Relaxed structures: Pmmn Cu3Al(001) on Fm-3m TiN(100)

3 cells of Cu3Al(001) on 7 of TiN(100), with [1-10] along [01-3]; the film is strained by +1.6% and −3.3% in the plane and +1.0% along its normal. The learned potential PET-MAD placed the film on the substrate, for up to three pairs of terminations. DFT then relaxed up to 6 Å on each side of the interface, with the rest of the substrate held and the rest of the film rigid, and the same atoms of each slab alone.

The strained slab of Pmmn Cu3Al(001) alone (18 Al and 54 Cu atoms), relaxed in r2SCAN+rVV10:
72
Lattice="2.9929 5.9858 0 -8.9787 2.9929 0 0 0 25.6" pbc="T T F"
Cu -1.258 1.759 6.858
Cu -5.73 3.232 6.858
Cu -1.739 4.23 6.858
Cu 2.251 5.228 6.858
Cu -6.247 5.75 6.858
Cu -2.256 6.747 6.858
Al -7.983 3.992 7.444
Al -3.993 4.99 7.444
Al -0.002 5.988 7.444
Cu -3.494 2.496 7.504
Cu 0.497 3.494 7.504
Cu -4.492 7.484 7.504
Al -5.489 1.997 9.027
Al -1.498 2.995 9.027
Al -6.487 6.985 9.027
Cu -1 0.5 9.064
Cu -5.988 4.491 9.064
Cu -1.997 5.489 9.064
Cu -3.244 1.248 9.813
Cu 0.747 2.245 9.813
Cu -7.734 2.747 9.813
Cu -3.744 3.744 9.813
Cu 0.247 4.742 9.813
Cu -4.241 6.236 9.813
Cu -1.246 1.746 11.27
Cu -5.74 3.246 11.27
Cu -1.75 4.244 11.27
Cu 2.241 5.241 11.27
Cu -6.234 5.736 11.27
Cu -2.244 6.734 11.27
Cu -3.493 2.496 12.061
Cu 0.498 3.494 12.061
Al -7.983 3.993 12.078
Al -3.992 4.99 12.078
Al -0.001 5.988 12.078
Cu -4.49 7.484 12.061
Cu -0.999 0.5 13.536
Al -5.488 1.997 13.52
Al -1.497 2.995 13.52
Cu -5.987 4.491 13.536
Cu -1.996 5.489 13.536
Al -6.486 6.985 13.52
Cu -3.247 1.25 14.29
Cu 0.744 2.248 14.29
Cu -7.729 2.742 14.291
Cu -3.739 3.74 14.291
Cu 0.252 4.737 14.291
Cu -4.244 6.239 14.29
Cu -1.25 1.756 15.76
Cu -5.737 3.236 15.76
Cu -1.746 4.233 15.76
Cu 2.244 5.231 15.76
Cu -6.238 5.746 15.76
Cu -2.248 6.744 15.76
Cu -3.494 2.494 16.48
Cu 0.496 3.492 16.48
Al -7.984 3.992 16.493
Al -3.994 4.99 16.493
Al -0.003 5.988 16.493
Cu -4.492 7.483 16.48
Cu -1.002 0.499 18.02
Cu -5.99 4.49 18.02
Cu -1.999 5.487 18.02
Al -5.493 1.996 18.101
Al -1.502 2.994 18.101
Al -6.49 6.985 18.101
Cu -3.241 1.238 18.661
Cu 0.75 2.235 18.661
Cu -7.745 2.751 18.662
Cu -3.754 3.749 18.662
Cu 0.236 4.747 18.662
Cu -4.239 6.226 18.661

The interface (18 Al, 54 Cu, 42 N and 42 Ti atoms), relaxed in r2SCAN+rVV10:
156
Lattice="2.9929 5.9858 0 -8.9787 2.9929 0 0 0 38.4" pbc="T T F"
N -8.977 2.993 6.884
N -5.984 2.993 6.884
N -2.991 2.993 6.884
N 0.001 2.993 6.884
N -5.984 5.985 6.884
N -2.991 5.985 6.884
N 0.001 5.985 6.884
Ti -1.496 1.494 7.067
Ti -7.482 4.487 7.067
Ti -4.489 4.487 7.067
Ti -1.496 4.487 7.067
Ti 1.497 4.487 7.067
Ti -4.489 7.48 7.067
Ti -1.496 7.48 7.067
N -1.497 1.495 9.047
N -7.482 4.488 9.047
N -4.49 4.488 9.047
N -1.497 4.488 9.047
N 1.496 4.488 9.047
N -4.49 7.481 9.047
N -1.497 7.481 9.047
Ti -5.988 2.991 9.068
Ti -2.995 2.991 9.068
Ti -0.002 2.991 9.068
Ti -5.988 5.984 9.068
Ti -2.995 5.984 9.068
Ti -0.002 5.984 9.068
Ti 2.991 5.984 9.068
Ti -1.499 1.496 11.148
Ti -7.485 4.489 11.148
Ti -4.492 4.489 11.148
Ti -1.499 4.489 11.148
Ti 1.494 4.489 11.148
Ti -4.492 7.482 11.148
Ti -1.499 7.482 11.148
N -5.986 2.992 11.177
N -2.993 2.992 11.177
N 0 2.992 11.177
N -5.986 5.984 11.177
N -2.993 5.985 11.177
N 0 5.984 11.177
N 2.992 5.984 11.177
N -4.488 1.496 13.239
N -4.488 4.49 13.245
N -4.494 7.485 13.238
Ti -0.001 0.004 13.29
N -1.496 1.495 13.271
Ti -5.991 2.994 13.272
Ti -2.989 2.991 13.283
Ti -0.001 2.995 13.292
N -7.484 4.494 13.259
N -1.496 4.485 13.273
N 1.493 4.49 13.279
Ti -5.992 5.99 13.286
Ti -2.99 5.987 13.279
Ti 0 5.978 13.295
Ti -4.492 4.498 15.344
Ti -4.485 7.505 15.339
Ti -1.495 7.457 15.337
N 0.001 0.008 15.418
Ti -1.494 1.484 15.402
N -5.986 3.002 15.364
N -2.997 2.985 15.379
N -0.002 2.996 15.445
Ti -7.5 4.516 15.373
Ti -1.486 4.468 15.419
Ti 1.491 4.502 15.43
N -5.985 6 15.393
N -2.993 5.979 15.387
N -0.002 5.975 15.435
Ti -3.084 2.94 17.412
Ti -5.965 3.014 17.401
N -4.489 4.502 17.423
Ti -5.911 6.014 17.434
Ti -3.026 6.028 17.434
N -4.468 7.501 17.414
N -1.516 7.472 17.421
N -1.507 1.478 17.499
Ti -8.888 3.011 17.495
N -1.541 4.438 17.543
N -7.45 4.525 17.5
Ti -0.072 6.004 17.519
Ti 0.014 2.944 17.554
N 1.511 4.519 17.56
Cu -1.661 1.405 19.509
Cu -4.437 4.507 19.529
Al -1.912 4.075 19.552
Al 1.655 4.634 19.554
Cu -6.904 5.043 19.672
Cu -2.675 6.337 20.019
Al -6.292 2.694 20.1
Cu -3.878 2.217 20.374
Cu -5.07 6.821 20.364
Cu 0.015 3.016 20.5
Cu -8.596 3.37 20.458
Cu -0.361 5.705 20.48
Cu -1.969 2.489 21.875
Cu -6.982 6.519 21.906
Cu -6.493 4.083 22.018
Cu -2.485 4.938 21.958
Cu 1.514 6.004 21.953
Cu -2.971 7.474 22.113
Al 0.239 1.773 22.743
Cu -4.242 3.269 22.679
Cu -0.235 4.274 22.715
Al -4.726 5.747 22.723
Al -0.718 6.773 22.736
Cu -5.222 8.234 22.69
Cu -1.732 1.244 24.232
Al -6.225 2.769 24.225
Al -2.23 3.71 24.167
Al 1.767 4.749 24.192
Cu -6.723 5.269 24.21
Cu -2.717 6.215 24.221
Cu -3.977 2.005 24.998
Cu 0.014 3.002 24.998
Cu -8.462 3.494 24.998
Cu -4.472 4.492 24.998
Cu -0.481 5.489 24.998
Cu -4.974 6.993 24.998
Cu -1.978 2.496 26.44
Cu -6.471 4 26.44
Cu -2.48 4.998 26.44
Cu 1.511 5.995 26.44
Cu -6.966 6.487 26.44
Cu -2.975 7.484 26.44
Al 0.265 1.752 27.197
Cu -4.224 3.247 27.199
Cu -0.234 4.244 27.199
Al -4.723 5.742 27.197
Al -0.733 6.74 27.197
Cu -5.222 8.235 27.199
Cu -1.731 1.252 28.691
Al -6.22 2.749 28.667
Al -2.23 3.747 28.667
Al 1.761 4.745 28.667
Cu -6.719 5.242 28.691
Cu -2.728 6.24 28.691
Cu -3.977 2 29.41
Cu 0.014 2.998 29.41
Cu -8.464 3.497 29.41
Cu -4.474 4.494 29.41
Cu -0.483 5.492 29.41
Cu -4.974 6.988 29.41
Cu -1.981 2.501 30.934
Cu -6.468 3.987 30.934
Cu -2.478 4.984 30.934
Cu 1.513 5.982 30.934
Cu -6.969 6.491 30.934
Cu -2.979 7.489 30.934
Al 0.263 1.749 31.619
Cu -4.225 3.245 31.575
Cu -0.234 4.243 31.575
Al -4.725 5.739 31.619
Al -0.734 6.737 31.619
Cu -5.223 8.233 31.575

The strained slab of Pmmn Cu3Al(001) alone (18 Al and 54 Cu atoms), relaxed in r2SCAN+rVV10:
72
Lattice="2.9929 5.9858 0 -8.9787 2.9929 0 0 0 25.6" pbc="T T F"
Al -6.222 2.763 6.835
Al -2.231 3.76 6.835
Al 1.759 4.758 6.835
Cu -1.732 1.266 6.899
Cu -6.721 5.257 6.899
Cu -2.73 6.254 6.899
Cu -3.981 2.017 7.535
Cu 0.009 3.015 7.535
Cu -8.462 3.508 7.535
Cu -4.472 4.506 7.535
Cu -0.481 5.503 7.535
Cu -4.979 7.005 7.535
Cu -1.984 2.514 9.054
Cu -6.468 4.01 9.054
Cu -2.478 5.008 9.054
Cu 1.513 6.006 9.054
Cu -6.973 6.505 9.054
Cu -2.982 7.502 9.054
Al 0.263 1.766 9.824
Cu -4.226 3.262 9.795
Cu -0.236 4.26 9.795
Al -4.725 5.756 9.824
Al -0.735 6.754 9.824
Cu -5.224 8.25 9.795
Cu -1.732 1.267 11.292
Al -6.222 2.764 11.291
Al -2.231 3.761 11.291
Al 1.759 4.759 11.291
Cu -6.721 5.258 11.292
Cu -2.73 6.255 11.292
Cu -3.979 2.019 12.078
Cu 0.012 3.017 12.078
Cu -8.464 3.508 12.078
Cu -4.474 4.506 12.078
Cu -0.484 5.504 12.078
Cu -4.976 7.008 12.078
Cu -1.98 2.511 13.52
Cu -6.473 4.015 13.52
Cu -2.482 5.012 13.52
Cu 1.508 6.01 13.52
Cu -6.968 6.501 13.52
Cu -2.978 7.499 13.52
Al 0.263 1.766 14.278
Cu -4.226 3.261 14.279
Cu -0.236 4.259 14.279
Al -4.726 5.757 14.278
Al -0.735 6.755 14.278
Cu -5.224 8.249 14.279
Al -6.223 2.764 15.747
Al -2.232 3.762 15.747
Al 1.759 4.759 15.747
Cu -1.733 1.266 15.771
Cu -6.721 5.257 15.771
Cu -2.73 6.255 15.771
Cu -3.979 2.015 16.49
Cu 0.012 3.012 16.49
Cu -8.466 3.511 16.49
Cu -4.476 4.509 16.49
Cu -0.485 5.506 16.49
Cu -4.977 7.003 16.49
Cu -1.984 2.515 18.014
Cu -6.471 4.001 18.015
Cu -2.48 4.999 18.015
Cu 1.511 5.997 18.015
Cu -6.972 6.506 18.014
Cu -2.981 7.504 18.014
Al 0.261 1.763 18.699
Cu -4.227 3.26 18.656
Cu -0.237 4.257 18.656
Al -4.727 5.754 18.699
Al -0.737 6.752 18.699
Cu -5.225 8.248 18.656
